Relaxed surfaces of Sr2Ba2O7 (P4/m)

Miller indices refer to the conventional cell with roughly a = 8.3 Å, c = 5.2 Å. A slab's termination, or an adsorbate's site, needn't be the most stable one. Unless it was free, the lattice is the bulk crystal's, which may come from another functional.

A (110) slab (8 Ba, 28 O and 8 Sr atoms), relaxed in r2SCAN+rVV10 with the first 22 atoms held:
44
Lattice="5.1567 0 0 0 11.9354 0 0 0 26.0753" pbc="T T F"
O 2.578 2.46 11.019
O 2.578 8.441 11.143
Ba 0 3.021 11.36
O 0 0 11.613
Sr 2.578 0 11.613
O 0 5.968 11.613
Sr 2.578 5.968 11.613
Ba 0 8.915 11.866
O 2.578 3.494 12.083
O 2.578 9.475 12.208
O 0 2.984 13.868
O 2.578 0.594 14.073
O 2.578 6.438 14.087
Ba 0 0.253 14.634
Sr 2.578 2.984 14.597
Ba 0 5.715 14.56
O 0 8.222 14.596
Sr 2.578 8.952 14.597
O 0 9.681 14.598
O 2.578 5.373 15.121
O 2.578 11.465 15.107
O 0 2.983 15.326
O 0 8.829 7.843
O 0 2.138 8.622
Sr 2.578 2.8 8.606
O 0 3.6 8.56
Sr 2.578 8.777 8.689
O 2.578 0.475 9.038
Ba 0 6.066 8.973
O 2.578 6.523 9.021
Ba 0 11.6 8.987
O 2.578 5.098 9.295
O 0 8.832 9.327
O 2.578 10.984 9.281
O 2.578 8.069 17.036
O 2.578 2.916 17.078
O 2.578 9.536 17.217
Ba 0 8.579 17.281
O 0 0.365 17.406
O 0 5.949 17.36
Sr 2.578 0.049 17.455
Sr 2.578 5.616 17.506
Ba 0 2.881 17.839
O 2.578 3.232 18.538

A (100) slab (16 Ba, 56 O and 16 Sr atoms), relaxed in r2SCAN+rVV10 with the first 50 atoms held:
88
Lattice="8.4396 0 0 0 10.3135 0 0 0 32.6792" pbc="T T F"
O 0 0 12.12
Sr 0 2.578 12.12
Sr 4.22 2.578 12.12
O 0 5.157 12.12
Sr 0 7.735 12.12
Sr 4.22 7.735 12.12
O 4.735 0 12.636
O 4.735 5.157 12.636
O 2.16 2.578 13.439
O 2.16 7.735 13.439
Ba 2.315 0 14.077
Ba 2.315 5.157 14.077
O 5.637 2.578 14.258
O 7.12 2.578 14.28
O 5.637 7.735 14.258
O 7.12 7.735 14.28
Ba 6.483 0 14.434
Ba 6.483 5.157 14.434
O 2.138 2.578 14.923
O 2.138 7.735 14.923
O 0.516 0 15.824
O 0.516 5.157 15.824
O 4.22 0 16.34
Sr 0 2.578 16.34
Sr 4.22 2.578 16.34
O 4.22 5.157 16.34
Sr 0 7.735 16.34
Sr 4.22 7.735 16.34
O 7.924 0 16.855
O 7.924 5.157 16.855
O 6.301 2.578 17.756
O 6.301 7.735 17.756
Ba 1.957 0 18.245
Ba 1.957 5.157 18.245
O 1.319 2.578 18.4
O 2.803 2.578 18.421
O 1.319 7.735 18.4
O 2.803 7.735 18.421
Ba 6.125 0 18.602
Ba 6.125 5.157 18.602
O 6.28 2.578 19.24
O 6.28 7.735 19.24
O 3.705 0 20.043
O 3.705 5.157 20.043
O 0 0 20.559
Sr 0 2.578 20.559
Sr 4.22 2.578 20.559
O 0 5.157 20.559
Sr 0 7.735 20.559
Sr 4.22 7.735 20.559
Sr 7.605 7.714 8.326
Sr 5.064 2.67 8.431
O 4.46 4.733 8.526
O 8.225 5.522 8.481
O 7.984 9.947 8.541
Ba 2.073 5.073 9.581
O 3.095 2.283 9.658
O 7.192 2.56 9.797
O 1.092 7.686 9.76
O 5.471 7.835 9.775
Ba 1.624 0.028 9.926
Ba 6.358 5.214 10.277
Ba 6.341 0.019 10.406
O 2.095 2.542 10.673
O 2.125 7.726 10.704
O 6.129 2.617 10.808
O 6.484 7.788 10.846
O 3.692 5.177 11.627
O 3.717 10.272 11.585
O 4.748 0.02 21.052
O 4.723 5.116 21.095
O 1.955 2.632 21.833
O 2.31 7.773 21.871
O 6.314 2.57 21.975
O 6.344 7.699 22.006
Ba 2.099 5.176 22.273
Ba 2.082 0.057 22.403
Ba 6.816 5.184 22.753
O 7.348 2.53 22.919
O 2.969 2.679 22.904
O 1.248 7.717 22.882
O 5.345 7.44 23.022
Ba 6.367 10.23 23.098
O 0.456 4.791 24.138
O 0.214 0.365 24.198
Sr 3.376 7.827 24.249
O 3.979 9.89 24.153
Sr 0.834 2.557 24.354

A (120) slab (12 Ba, 42 O and 12 Sr atoms), relaxed in r2SCAN+rVV10 with the first 24 atoms held:
66
Lattice="5.1567 0 0 0 18.8715 0 0 0 27.042" pbc="T T F"
O 2.578 0.659 11.593
O 0 17.676 11.674
O 0 7.549 11.904
Sr 2.578 7.549 11.904
Sr 2.578 16.984 11.904
O 0 16.292 12.134
O 2.578 14.438 12.215
O 2.578 4.085 12.563
Ba 0 13.902 12.893
Ba 0 4.763 13.099
O 0 11.093 13.1
O 2.578 5.403 13.246
O 2.578 13.755 13.533
O 0 1.887 13.792
Sr 2.578 1.887 13.792
Sr 2.578 11.323 13.792
O 2.578 8.89 14.05
O 2.578 17.243 14.337
O 0 11.553 14.484
Ba 0 17.883 14.484
Ba 0 8.744 14.69
O 2.578 18.561 15.02
O 0 6.353 15.449
O 2.578 8.208 15.368
O 0 10.275 7.989
Sr 2.578 9.313 8.255
O 2.578 15.675 8.347
Sr 2.578 18.284 8.269
O 0 8.844 8.409
O 0 18.326 8.499
O 0 3.571 9.248
O 2.578 7.239 9.298
Ba 0 15.909 9.296
Ba 0 6.496 9.518
O 2.578 16.215 9.719
O 2.578 5.926 9.913
Sr 2.578 13.474 10.012
O 2.578 1.03 10.138
Sr 2.578 3.625 10.165
O 0 13.388 10.243
O 2.578 9.834 10.626
Ba 0 10.563 10.638
Ba 0 1.089 10.732
O 0 3.902 10.696
O 2.578 11.258 11.047
O 2.578 3.355 15.787
Sr 2.578 5.779 15.8
Sr 2.578 14.948 15.787
O 0 15.004 15.951
O 2.578 11.96 16.158
O 0 5.128 16.271
O 2.578 2.049 16.43
Ba 0 2.539 16.367
Ba 0 12.26 16.918
O 0 18.585 16.91
O 0 9.519 17.277
Sr 2.578 9.588 17.439
Sr 2.578 18.846 17.458
O 2.578 12.07 17.644
O 2.578 16.563 17.73
O 2.578 6.986 17.823
Ba 0 16.145 18.196
O 0 0.208 18.31
Ba 0 7.204 18.316
O 2.578 15.183 18.251
O 2.578 7.739 19.096

A (210) slab (12 Ba, 42 O and 12 Sr atoms), relaxed in r2SCAN+rVV10 with the first 27 atoms held:
66
Lattice="5.1567 0 0 0 18.8715 0 0 0 27.3541" pbc="T T F"
Sr 2.578 0 11.674
O 0 9.436 11.674
Sr 2.578 9.436 11.674
O 0 0.692 11.905
O 2.578 11.931 12.011
O 2.578 3.56 12.309
Ba 0 3.059 12.733
Ba 0 12.152 12.846
O 0 5.893 12.87
O 2.578 2.224 12.953
O 2.578 12.575 13.348
Sr 2.578 5.661 13.561
O 0 15.097 13.561
Sr 2.578 15.097 13.561
O 2.578 17.619 13.775
O 2.578 9.099 14.17
O 0 5.43 14.253
Ba 0 18.043 14.277
Ba 0 8.264 14.39
O 2.578 7.763 14.814
O 2.578 18.263 15.112
O 0 10.631 15.217
O 0 1.887 15.449
Sr 2.578 1.887 15.449
Sr 2.578 11.323 15.449
O 0 12.015 15.68
O 2.578 4.382 15.785
Sr 2.578 17.764 8.046
O 2.578 1.492 8.182
O 0 17.681 8.2
O 0 13.355 8.969
Ba 0 1.209 9.073
O 2.578 9.428 9.132
Ba 0 10.456 9.276
O 2.578 10.873 9.435
O 2.578 0.983 9.568
Sr 2.578 3.669 9.869
Sr 2.578 13.154 9.897
O 0 3.719 10.012
O 2.578 16.564 10.088
Ba 0 15.901 10.344
O 0 12.986 10.41
Ba 0 6.578 10.564
O 2.578 5.85 10.653
O 2.578 15.416 11.017
O 2.578 7.067 11.446
O 0 18.164 11.474
O 2.578 13.822 15.831
Ba 0 14.525 16.135
O 2.578 15.257 16.123
Ba 0 4.545 16.676
O 0 17.234 16.681
O 0 7.493 17.02
Sr 2.578 7.287 17.205
O 2.578 4.585 17.265
O 2.578 9.827 17.318
Sr 2.578 17.217 17.367
O 2.578 1.122 17.674
Ba 0 0.653 18.005
Ba 0 9.766 17.973
O 0 16.75 18.083
O 2.578 9.239 18.681
O 0 2.894 18.907
O 2.578 0.548 19.036
Sr 2.578 3.179 19.233
O 0 4.278 19.418

A (120) slab (12 Ba, 42 O and 12 Sr atoms), relaxed in r2SCAN+rVV10 with the first 27 atoms held:
66
Lattice="5.1567 0 0 0 18.8715 0 0 0 27.353" pbc="T T F"
O 0 7.549 11.674
Sr 2.578 7.549 11.674
Sr 2.578 16.984 11.674
O 0 16.292 11.904
O 2.578 14.438 11.985
O 2.578 4.085 12.333
Ba 0 13.902 12.663
Ba 0 4.763 12.869
O 0 11.093 12.869
O 2.578 5.403 13.016
O 2.578 13.755 13.303
O 0 1.887 13.561
Sr 2.578 1.887 13.561
Sr 2.578 11.323 13.561
O 2.578 8.89 13.82
O 2.578 17.243 14.107
O 0 11.553 14.253
Ba 0 17.883 14.254
Ba 0 8.744 14.46
O 2.578 18.561 14.79
O 2.578 8.208 15.138
O 0 6.353 15.219
Sr 2.578 5.661 15.449
O 0 15.097 15.449
Sr 2.578 15.097 15.449
O 0 4.969 15.679
O 2.578 3.115 15.76
O 2.578 15.644 8.129
O 2.578 5.918 8.25
Sr 2.578 18.392 8.296
O 0 18.361 8.441
O 0 3.7 8.973
Ba 0 15.901 9.038
Ba 0 6.407 9.109
O 2.578 16.146 9.516
O 2.578 6.418 9.641
Sr 2.578 3.948 9.715
O 2.578 1.517 9.759
Sr 2.578 13.465 9.781
O 0 13.264 9.917
O 0 4.097 10.406
Ba 0 1.191 10.452
Ba 0 10.564 10.533
O 2.578 0.426 10.756
O 2.578 11.374 10.885
O 2.578 9.926 11.094
O 0 17.724 11.576
Ba 0 2.437 16.218
O 2.578 11.685 16.214
O 2.578 1.841 16.443
Ba 0 12.291 16.737
O 0 18.58 16.688
O 2.578 12.992 16.921
O 0 9.317 17.118
Sr 2.578 9.372 17.268
Sr 2.578 18.644 17.373
O 2.578 6.799 17.523
O 2.578 15.98 17.618
Ba 0 7.007 18.045
Ba 0 16.29 18.002
O 0 0.196 18.089
O 2.578 7.473 18.84
O 0 14.048 18.926
O 2.578 16.439 19.022
Sr 2.578 13.816 19.179
O 0 12.651 19.402

A (100) slab (8 Ba, 28 O and 8 Sr atoms), relaxed in r2SCAN+rVV10 with the first 23 atoms held:
44
Lattice="5.1567 0 0 0 8.4396 0 0 0 33.3438" pbc="T T F"
Ba 0 2.315 12.66
O 2.578 5.637 12.841
O 2.578 7.12 12.863
Ba 0 6.483 13.018
O 2.578 2.138 13.506
O 0 0.516 14.408
Sr 2.578 0 14.923
O 0 4.22 14.923
Sr 2.578 4.22 14.923
O 0 7.924 15.438
O 2.578 6.301 16.34
Ba 0 1.957 16.828
O 2.578 1.319 16.983
O 2.578 2.803 17.004
Ba 0 6.125 17.186
O 2.578 6.28 17.823
O 0 3.705 18.627
O 0 0 19.143
Sr 2.578 0 19.143
Sr 2.578 4.22 19.143
O 0 4.735 19.659
O 2.578 2.16 20.462
Ba 0 2.315 21.1
O 2.578 7.748 8.695
Ba 0 6.865 9.06
O 2.578 6.567 9.582
O 0 4.116 9.792
Sr 2.578 4.501 10.622
Sr 2.578 0.207 10.955
O 0 0.01 11.069
O 0 4.893 11.057
O 2.578 2.559 12.078
O 2.578 6.134 20.885
Ba 0 6.665 21.438
O 2.578 2.368 21.921
O 2.578 7.015 22.073
O 0 0.75 23.049
O 0 4.383 22.969
Sr 2.578 4.55 23.095
Sr 2.578 0.469 23.582
O 0 0.129 24.397
O 2.578 2.535 24.649
Ba 0 2.883 25.053
O 2.578 3.788 25.428

A (110) slab (12 Ba, 42 O and 12 Sr atoms), relaxed in r2SCAN+rVV10 with the first 25 atoms held:
66
Lattice="5.1567 0 0 0 11.9354 0 0 0 32.043" pbc="T T F"
O 2.578 3.494 12.083
O 2.578 9.475 12.208
O 0 2.984 13.868
O 2.578 0.594 14.073
O 2.578 6.438 14.087
Ba 0 0.253 14.634
Sr 2.578 2.984 14.597
Ba 0 5.715 14.56
O 0 8.222 14.596
Sr 2.578 8.952 14.597
O 0 9.681 14.598
O 2.578 5.373 15.121
O 2.578 11.465 15.107
O 0 2.983 15.326
O 2.578 8.428 16.986
O 2.578 2.474 17.111
Ba 0 8.988 17.328
O 0 0 17.581
Sr 2.578 0 17.581
O 0 5.968 17.581
Sr 2.578 5.968 17.581
Ba 0 2.947 17.834
O 2.578 9.462 18.051
O 2.578 3.508 18.175
O 0 8.952 19.835
O 0 8.785 7.831
O 0 3.57 8.503
O 0 2.111 8.619
Sr 2.578 2.772 8.592
Sr 2.578 8.746 8.736
Ba 0 6.042 8.892
Ba 0 11.554 8.924
O 2.578 0.459 9.026
O 2.578 6.497 9.032
O 2.578 10.963 9.222
O 2.578 5.065 9.251
O 0 8.793 9.315
O 2.578 2.454 11.029
O 2.578 8.388 11.216
Ba 0 3.084 11.297
O 0 5.857 11.5
O 0 11.736 11.508
Sr 2.578 5.938 11.582
Sr 2.578 11.923 11.57
Ba 0 8.932 11.844
O 2.578 6.578 19.948
O 2.578 0.687 20.035
Ba 0 11.727 20.346
Sr 2.578 8.941 20.541
O 0 2.318 20.637
Ba 0 6.287 20.59
Sr 2.578 3.134 20.703
O 0 3.781 20.674
O 2.578 11.299 20.685
O 2.578 5.708 21.137
O 0 9.008 21.291
O 2.578 8.963 23.022
O 0 0.014 23.147
O 2.578 2.171 23.064
O 2.578 3.639 23.247
Sr 2.578 11.628 23.194
Ba 0 2.618 23.293
O 0 6.446 23.431
Sr 2.578 6.117 23.487
Ba 0 8.968 23.803
O 2.578 9.403 24.45

A (210) slab (20 Ba, 70 O and 20 Sr atoms), relaxed in r2SCAN+rVV10 with the first 44 atoms held:
110
Lattice="5.1567 0 0 0 18.8715 0 0 0 34.9027" pbc="T T F"
O 2.578 17.619 13.775
O 2.578 9.099 14.17
O 0 5.43 14.253
Ba 0 18.043 14.277
Ba 0 8.264 14.39
O 2.578 7.763 14.814
O 2.578 18.263 15.112
O 0 10.631 15.217
O 0 1.887 15.449
Sr 2.578 1.887 15.449
Sr 2.578 11.323 15.449
O 0 12.015 15.68
O 2.578 4.382 15.785
O 2.578 14.883 16.083
Ba 0 14.382 16.507
Ba 0 4.603 16.62
O 0 17.216 16.644
O 2.578 13.546 16.728
O 2.578 5.027 17.122
O 0 7.549 17.336
Sr 2.578 7.549 17.336
Sr 2.578 16.984 17.336
O 2.578 10.07 17.55
O 2.578 1.551 17.944
O 0 16.753 18.027
Ba 0 10.494 18.051
Ba 0 0.715 18.165
O 2.578 0.214 18.588
O 2.578 10.715 18.887
O 0 3.083 18.992
Sr 2.578 3.774 19.223
O 0 13.21 19.223
Sr 2.578 13.21 19.223
O 0 4.466 19.454
O 2.578 15.705 19.559
O 2.578 7.335 19.858
Ba 0 6.833 20.281
O 0 9.667 20.418
Ba 0 15.926 20.395
O 2.578 5.998 20.502
O 2.578 16.35 20.896
O 0 0 21.11
Sr 2.578 0 21.11
Sr 2.578 9.436 21.11
Sr 2.578 17.672 7.916
O 2.578 1.347 8.2
O 0 17.603 8.154
O 2.578 9.594 9.02
O 0 13.345 8.971
Ba 0 1.157 9.073
Ba 0 10.544 9.155
O 2.578 0.729 9.54
O 2.578 10.991 9.499
O 2.578 15.91 9.625
Sr 2.578 13.272 9.959
Ba 0 15.85 10.161
O 0 3.469 10.299
Sr 2.578 3.411 10.379
O 0 13.052 10.431
Ba 0 6.618 10.58
O 2.578 5.713 10.837
O 2.578 15.676 11.092
O 2.578 7.065 11.388
O 0 9.283 11.353
O 0 17.981 11.472
Sr 2.578 9.469 11.56
Sr 2.578 18.569 11.619
O 0 0.53 11.839
O 2.578 11.993 12.136
O 2.578 1.925 12.727
Ba 0 2.903 12.928
O 0 5.882 12.872
Ba 0 12.416 12.928
O 2.578 3.372 12.957
O 2.578 12.69 13.446
Sr 2.578 5.675 13.503
Sr 2.578 15.14 13.575
O 0 14.961 13.729
O 2.578 2.53 21.354
O 2.578 13.108 21.726
Ba 0 3.047 21.791
O 0 9.138 21.786
Ba 0 12.167 21.805
O 2.578 11.651 21.958
O 2.578 3.433 22.533
O 0 14.518 22.909
O 0 5.773 23.01
Sr 2.578 5.92 22.96
Sr 2.578 15.191 23.162
O 2.578 17.674 23.371
O 2.578 8.561 23.459
O 2.578 0.234 23.675
Ba 0 18.369 23.741
O 0 15.729 23.758
O 0 2.233 24.149
Ba 0 8.502 24.32
O 0 11.265 24.397
Sr 2.578 11.108 24.505
Sr 2.578 2.275 24.799
O 2.578 8.495 24.936
O 2.578 13.571 24.883
O 2.578 5.054 25.159
Ba 0 4.555 25.472
Ba 0 13.499 25.55
O 0 1.764 25.553
O 2.578 12.882 26.196
O 2.578 4.399 26.486
O 0 6.741 26.481
Sr 2.578 7.027 26.83
O 0 8.1 27.055

A (210) slab (20 Ba, 70 O and 20 Sr atoms), relaxed in r2SCAN+rVV10 with the first 44 atoms held:
110
Lattice="5.1567 0 0 0 18.8715 0 0 0 34.5663" pbc="T T F"
O 2.578 5.027 13.579
O 0 7.549 13.793
Sr 2.578 7.549 13.793
Sr 2.578 16.984 13.793
O 2.578 10.07 14.007
O 2.578 1.551 14.401
Ba 0 10.494 14.508
O 0 16.753 14.484
Ba 0 0.715 14.621
O 2.578 0.214 15.045
O 2.578 10.715 15.343
O 0 3.083 15.449
Sr 2.578 3.774 15.68
O 0 13.21 15.68
Sr 2.578 13.21 15.68
O 0 4.466 15.911
O 2.578 15.705 16.016
O 2.578 7.335 16.314
Ba 0 6.833 16.738
O 0 9.667 16.875
Ba 0 15.926 16.852
O 2.578 5.998 16.959
O 2.578 16.35 17.353
O 0 0 17.567
Sr 2.578 0 17.567
Sr 2.578 9.436 17.567
O 2.578 2.522 17.781
O 2.578 12.874 18.175
Ba 0 2.946 18.282
O 0 9.205 18.259
Ba 0 12.038 18.396
O 2.578 11.537 18.82
O 2.578 3.166 19.118
O 0 14.406 19.223
O 0 5.661 19.454
Sr 2.578 5.661 19.454
Sr 2.578 15.097 19.454
O 0 15.789 19.685
O 2.578 8.157 19.79
O 2.578 18.658 20.089
Ba 0 18.156 20.512
O 0 2.118 20.65
Ba 0 8.377 20.626
O 2.578 17.321 20.733
O 0 17.924 8.009
Sr 2.578 10.051 8.13
O 0 10.023 8.37
O 2.578 12.646 8.45
Sr 2.578 18.75 8.456
O 0 0.423 8.605
O 2.578 2.082 9.244
O 0 5.82 9.161
Ba 0 12.366 9.306
Ba 0 2.907 9.435
O 2.578 3.457 9.706
O 2.578 11.981 9.767
O 2.578 8.384 9.882
Sr 2.578 5.752 10.108
O 2.578 17.027 10.295
Ba 0 8.258 10.507
Sr 2.578 14.589 10.466
O 0 5.524 10.619
O 0 14.746 10.555
Ba 0 17.509 10.611
O 2.578 18.291 11.083
O 2.578 8.148 11.344
O 0 10.473 11.658
Sr 2.578 1.923 11.823
Sr 2.578 10.971 11.845
O 0 2.086 11.901
O 0 11.867 12.101
O 2.578 4.442 12.224
O 2.578 13.323 12.89
Ba 0 4.672 13.04
O 2.578 14.784 13.035
Ba 0 14.222 13.138
O 0 17.196 13.096
O 2.578 8.727 21.16
Sr 2.578 1.908 21.301
Sr 2.578 11.248 21.395
O 0 11.291 21.5
O 2.578 13.737 21.505
O 0 1.574 22.004
O 2.578 4.145 22.015
Ba 0 4.66 22.008
O 2.578 5.615 21.962
Ba 0 14.272 21.997
O 2.578 14.756 22.588
O 0 6.991 23.175
Sr 2.578 17.25 23.319
Sr 2.578 7.628 23.438
O 0 17.227 23.44
O 2.578 10.053 23.626
O 2.578 1.146 23.658
O 2.578 11.473 23.929
O 0 8.17 24.072
Ba 0 10.796 24.062
O 0 13.687 24.404
Ba 0 1.033 24.469
Sr 2.578 3.652 24.612
O 0 3.761 24.559
Sr 2.578 13.562 24.871
O 2.578 1.25 25.148
O 2.578 6.103 25.206
O 2.578 15.774 25.391
Ba 0 16.159 25.746
Ba 0 5.95 25.817
O 0 13.272 25.824
O 2.578 17.185 25.806
O 2.578 5.303 26.451

A (120) slab (20 Ba, 70 O and 20 Sr atoms), relaxed in r2SCAN+rVV10 with the first 43 atoms held:
110
Lattice="5.1567 0 0 0 18.8715 0 0 0 34.5907" pbc="T T F"
O 0 1.887 13.792
Sr 2.578 1.887 13.792
Sr 2.578 11.323 13.792
O 2.578 8.89 14.05
O 2.578 17.243 14.337
O 0 11.553 14.484
Ba 0 17.883 14.484
Ba 0 8.744 14.69
O 2.578 18.561 15.02
O 0 6.353 15.449
O 2.578 8.208 15.368
Sr 2.578 5.661 15.679
O 0 15.097 15.679
Sr 2.578 15.097 15.679
O 0 4.969 15.909
O 2.578 3.115 15.99
O 2.578 11.634 16.338
Ba 0 2.579 16.667
Ba 0 12.312 16.874
O 0 18.642 16.874
O 2.578 12.951 17.021
O 2.578 2.432 17.307
Sr 2.578 0 17.566
O 0 9.436 17.566
Sr 2.578 9.436 17.566
O 2.578 16.439 17.824
O 2.578 5.92 18.111
O 0 0.23 18.258
Ba 0 6.56 18.258
Ba 0 16.292 18.464
O 2.578 7.238 18.794
O 2.578 15.756 19.142
O 0 13.902 19.223
O 0 3.774 19.453
Sr 2.578 3.774 19.453
Sr 2.578 13.21 19.453
O 0 12.518 19.683
O 2.578 10.664 19.764
O 2.578 0.311 20.112
Ba 0 10.128 20.442
Ba 0 0.989 20.648
O 0 7.319 20.648
O 2.578 1.629 20.795
O 0 10.312 7.99
Sr 2.578 18.297 8.165
O 0 18.332 8.415
Sr 2.578 9.493 8.459
O 2.578 15.707 8.502
O 0 8.97 8.648
O 0 3.64 9.25
O 2.578 7.282 9.312
Ba 0 15.982 9.336
Ba 0 6.512 9.502
O 2.578 16.388 9.812
O 2.578 1.093 9.921
O 2.578 5.97 9.942
O 2.578 11.319 10.157
Sr 2.578 3.672 10.282
Ba 0 1.203 10.544
O 0 13.595 10.548
Sr 2.578 13.746 10.451
Ba 0 10.851 10.577
O 0 3.949 10.703
O 2.578 10.097 11.01
O 2.578 1.182 11.399
O 0 17.877 11.737
O 0 7.364 11.93
Sr 2.578 7.641 11.861
Sr 2.578 17.315 11.933
O 0 16.459 12.095
O 2.578 4.13 12.771
O 2.578 14.92 12.764
Ba 0 4.797 13.102
O 0 11.164 13.079
O 2.578 13.508 13.125
Ba 0 14.114 13.128
O 2.578 5.539 13.222
O 2.578 10.157 21.151
Sr 2.578 7.688 21.283
Sr 2.578 16.959 21.343
O 0 17.08 21.425
O 2.578 5.457 21.724
Ba 0 4.842 21.939
O 2.578 13.054 21.948
O 0 7.879 21.998
Ba 0 13.833 22.049
O 2.578 4.048 22.077
O 2.578 14.531 22.149
O 0 2.544 23.12
Sr 2.578 1.946 23.328
O 2.578 18.4 23.381
Sr 2.578 11.013 23.49
O 0 11.184 23.596
O 2.578 8.283 23.677
O 2.578 17.039 23.891
O 0 1.329 23.959
Ba 0 17.615 23.961
O 0 14.707 24.353
O 0 5.694 24.496
Sr 2.578 5.755 24.462
Ba 0 8.383 24.49
Sr 2.578 14.92 24.754
O 2.578 3.342 25.192
O 2.578 8.154 25.163
O 2.578 12.721 25.354
O 0 15.219 25.741
Ba 0 3.53 25.782
Ba 0 12.331 25.839
O 2.578 11.379 25.96
O 2.578 4.205 26.394

A (120) slab (20 Ba, 70 O and 20 Sr atoms), relaxed in r2SCAN+rVV10 with the first 44 atoms held:
110
Lattice="5.1567 0 0 0 18.8715 0 0 0 34.9016" pbc="T T F"
O 2.578 8.89 13.82
O 2.578 17.243 14.107
O 0 11.553 14.253
Ba 0 17.883 14.254
Ba 0 8.744 14.46
O 2.578 18.561 14.79
O 2.578 8.208 15.138
O 0 6.353 15.219
Sr 2.578 5.661 15.449
O 0 15.097 15.449
Sr 2.578 15.097 15.449
O 0 4.969 15.679
O 2.578 3.115 15.76
O 2.578 11.634 16.108
Ba 0 2.579 16.437
Ba 0 12.312 16.644
O 0 18.642 16.644
O 2.578 12.951 16.79
O 2.578 2.432 17.077
Sr 2.578 0 17.336
O 0 9.436 17.336
Sr 2.578 9.436 17.336
O 2.578 16.439 17.594
O 2.578 5.92 17.881
O 0 0.23 18.028
Ba 0 6.56 18.028
Ba 0 16.292 18.234
O 2.578 7.238 18.564
O 2.578 15.756 18.912
O 0 13.902 18.993
O 0 3.774 19.223
Sr 2.578 3.774 19.223
Sr 2.578 13.21 19.223
O 2.578 10.664 19.534
O 0 12.518 19.453
O 2.578 0.311 19.882
Ba 0 10.128 20.212
Ba 0 0.989 20.418
O 0 7.319 20.418
O 2.578 1.629 20.565
O 2.578 9.981 20.851
Sr 2.578 7.549 21.11
O 0 16.984 21.11
Sr 2.578 16.984 21.11
O 2.578 6.033 8.236
O 2.578 15.677 8.227
Sr 2.578 18.491 8.359
O 0 18.432 8.469
O 0 3.723 8.905
Ba 0 6.476 9.091
Ba 0 16.012 9.092
Sr 2.578 4.021 9.638
O 2.578 6.492 9.644
O 2.578 16.237 9.591
O 2.578 1.599 9.831
Sr 2.578 13.636 9.962
O 0 13.348 10.051
O 0 4.135 10.334
Ba 0 1.293 10.519
Ba 0 10.758 10.457
O 2.578 0.511 10.829
O 2.578 11.435 10.816
O 2.578 10 11.1
O 0 7.409 11.568
O 0 17.79 11.579
Sr 2.578 7.611 11.704
Sr 2.578 17.08 11.744
O 0 16.362 11.916
O 2.578 4.104 12.232
O 2.578 14.62 12.234
Ba 0 4.777 12.786
O 0 11.137 12.854
Ba 0 14.014 12.85
O 2.578 5.365 13.022
Sr 2.578 11.28 13.42
O 2.578 13.684 13.374
O 0 1.893 13.488
Sr 2.578 1.911 13.492
O 2.578 5.172 21.216
O 2.578 13.148 21.697
O 0 7.773 21.814
Ba 0 13.95 21.763
Ba 0 4.943 21.874
O 2.578 14.568 22.15
O 2.578 4.538 22.555
O 0 2.594 22.848
Sr 2.578 11.049 23.017
Sr 2.578 2 23.111
O 0 11.299 23.08
O 2.578 18.371 23.206
O 2.578 8.352 23.503
O 0 1.329 23.602
O 2.578 16.985 23.687
Ba 0 17.6 23.713
O 0 14.839 24.108
Ba 0 8.529 24.345
O 0 5.772 24.538
Sr 2.578 5.88 24.684
Sr 2.578 14.87 24.702
O 2.578 3.344 25.042
O 2.578 8.583 24.962
O 2.578 12.124 25.123
Ba 0 12.555 25.498
O 0 15.355 25.496
Ba 0 3.495 25.6
O 2.578 4.062 26.336
O 0 10.35 26.477
O 2.578 12.737 26.47
Sr 2.578 10.087 26.815
O 0 8.999 27.067
